Relaxed structures: Fm-3m BaS(100) on Fm-3m BaO(100)

4 cells of BaS(100) on 5 of BaO(100), with [01-1] along [01-3]; the film is strained by −3.5% and −3.5% in the plane and +1.4% along its normal. The learned potential PET-MAD placed the film on the substrate, for up to three pairs of terminations. DFT then relaxed up to 6 Å on each side of the interface, with the rest of the substrate held and the rest of the film rigid, and the same atoms of each slab alone.

The interface (59 Ba, 35 O and 24 S atoms), relaxed in r2SCAN+rVV10:
118
Lattice="3.9007 7.8013 0 -7.8013 3.9007 0 0 0 50.4" pbc="T T F"
Ba -3.901 3.9 7.153
Ba 0 3.9 7.153
Ba -3.901 7.8 7.153
Ba -0.001 7.8 7.153
Ba 3.9 7.8 7.153
O -1.955 1.942 7.291
O -5.856 5.843 7.291
O -1.955 5.843 7.291
O 1.946 5.843 7.291
O -1.955 9.743 7.291
O -0.007 0.004 9.824
O -3.908 3.905 9.824
O -0.007 3.905 9.824
O -3.908 7.806 9.824
O -0.007 7.806 9.824
Ba -1.947 1.954 9.882
Ba -5.848 5.855 9.882
Ba -1.947 5.855 9.882
Ba 1.953 5.855 9.882
Ba -1.947 9.755 9.882
Ba 0 0 12.662
O -1.95 1.95 12.662
Ba -3.901 3.901 12.662
Ba 0 3.901 12.662
O -5.851 5.851 12.662
O -1.95 5.851 12.662
O 1.95 5.851 12.662
Ba -3.901 7.801 12.662
Ba 0 7.801 12.662
O -1.95 9.752 12.662
O 0 0 15.421
Ba -1.95 1.95 15.421
O -3.901 3.901 15.421
O 0 3.901 15.421
Ba -5.851 5.851 15.421
Ba -1.95 5.851 15.421
Ba 1.95 5.851 15.421
O -3.901 7.801 15.421
O 0 7.801 15.421
Ba -1.95 9.752 15.421
Ba 0 0 18.179
O -1.95 1.95 18.179
Ba -3.901 3.901 18.179
Ba 0 3.901 18.179
O -5.851 5.851 18.179
O -1.95 5.851 18.179
O 1.95 5.851 18.179
Ba -3.901 7.801 18.179
Ba 0 7.801 18.179
O -1.95 9.752 18.179
Ba 1.95 5.807 20.938
Ba -5.838 5.879 20.95
Ba -1.909 9.749 20.941
O -0.006 0.008 21.042
Ba -1.984 1.961 20.952
O -0.06 3.901 21.015
O -3.886 3.971 21.004
Ba -1.944 5.843 20.983
O -0.003 7.736 21.033
O -3.822 7.787 21.023
O -2.073 1.941 23.529
O 2.014 5.793 23.487
O -5.885 5.943 23.518
O -1.937 9.865 23.486
Ba 3.891 7.793 23.596
Ba -0.033 3.789 23.739
Ba -4 3.955 23.746
Ba 0.115 7.74 23.723
Ba -3.828 7.9 23.723
O -1.907 5.862 24.08
Ba -1.794 5.82 26.706
Ba -3.699 1.91 27.139
S -0.759 2.886 27.092
S -4.695 4.801 27.102
S 1.153 6.819 27.08
Ba -5.68 7.759 27.148
S -2.775 8.731 27.088
Ba -7.609 3.852 27.307
S -3.715 1.907 30.289
Ba -0.802 2.916 30.31
Ba -4.659 4.842 30.313
Ba 1.124 6.773 30.303
S -5.667 7.759 30.292
Ba -2.73 8.699 30.305
S -7.618 3.856 30.364
S -1.768 5.807 30.352
Ba -3.717 1.907 33.553
S -0.792 2.882 33.553
Ba -7.618 3.857 33.553
S -4.692 4.833 33.553
Ba -1.767 5.808 33.553
S 1.159 6.783 33.553
Ba -5.668 7.758 33.553
S -2.742 8.733 33.553
S -3.717 1.907 36.793
Ba -0.792 2.882 36.793
S -7.618 3.857 36.793
Ba -4.692 4.833 36.793
S -1.767 5.808 36.793
Ba 1.159 6.783 36.793
S -5.668 7.758 36.793
Ba -2.742 8.733 36.793
Ba -3.713 1.91 40.038
S -0.788 2.887 40.047
Ba -7.614 3.861 40.038
S -4.689 4.837 40.047
Ba -1.763 5.811 40.038
S 1.162 6.788 40.047
Ba -5.664 7.761 40.038
S -2.739 8.738 40.047
S -3.713 1.906 43.206
Ba -0.788 2.88 43.234
S -7.614 3.856 43.206
Ba -4.688 4.83 43.234
S -1.763 5.807 43.206
Ba 1.163 6.78 43.234
S -5.663 7.757 43.206
Ba -2.738 8.731 43.234

The strained slab of Fm-3m BaS(100) alone (24 Ba and 24 S atoms), relaxed in r2SCAN+rVV10:
48
Lattice="3.9007 7.8013 0 -7.8013 3.9007 0 0 0 30.24" pbc="T T F"
Ba -3.711 1.905 7.059
S -0.785 2.882 7.088
Ba -7.611 3.855 7.059
S -4.686 4.832 7.088
Ba -1.76 5.806 7.059
S 1.165 6.782 7.088
Ba -5.661 7.756 7.059
S -2.735 8.733 7.088
S -3.716 1.909 10.246
S -7.616 3.859 10.246
S -1.765 5.809 10.246
S -5.666 7.76 10.246
Ba -0.79 2.882 10.256
Ba -4.691 4.833 10.256
Ba 1.16 6.783 10.256
Ba -2.74 8.733 10.256
Ba -3.716 1.906 13.5
S -0.791 2.881 13.5
Ba -7.617 3.856 13.5
S -4.691 4.832 13.5
Ba -1.766 5.807 13.5
S 1.16 6.782 13.5
Ba -5.667 7.757 13.5
S -2.741 8.732 13.5
S -3.716 1.906 16.739
Ba -0.791 2.881 16.739
S -7.617 3.856 16.739
Ba -4.691 4.832 16.739
S -1.766 5.807 16.739
Ba 1.16 6.782 16.739
S -5.667 7.757 16.739
Ba -2.741 8.732 16.739
Ba -3.712 1.909 19.984
S -0.787 2.886 19.994
Ba -7.613 3.859 19.984
S -4.688 4.836 19.994
Ba -1.762 5.81 19.984
S 1.163 6.787 19.994
Ba -5.663 7.76 19.984
S -2.738 8.737 19.994
S -3.712 1.905 23.153
Ba -0.787 2.879 23.181
S -7.613 3.855 23.153
Ba -4.688 4.829 23.181
S -1.762 5.805 23.153
Ba 1.163 6.779 23.181
S -5.663 7.756 23.153
Ba -2.737 8.73 23.181
